Relaxed crystal structures

FeCoRuGe (F-43m), relaxed in PBE:
{"group": "F-43m", "cell": {"a": 5.883}, "sites": [["Fe", "4a", 0, 0, 0], ["Ru", "4c", 0.25, 0.25, 0.25], ["Co", "4d", 0.75, 0.75, 0.75], ["Ge", "4b", 0.5, 0.5, 0.5]]}

MnFeCoAs (F-43m), relaxed in PBE:
{"group": "F-43m", "cell": {"a": 5.73}, "sites": [["Mn", "4a", 0, 0, 0], ["Fe", "4c", 0.25, 0.25, 0.25], ["Co", "4d", 0.75, 0.75, 0.75], ["As", "4b", 0.5, 0.5, 0.5]]}
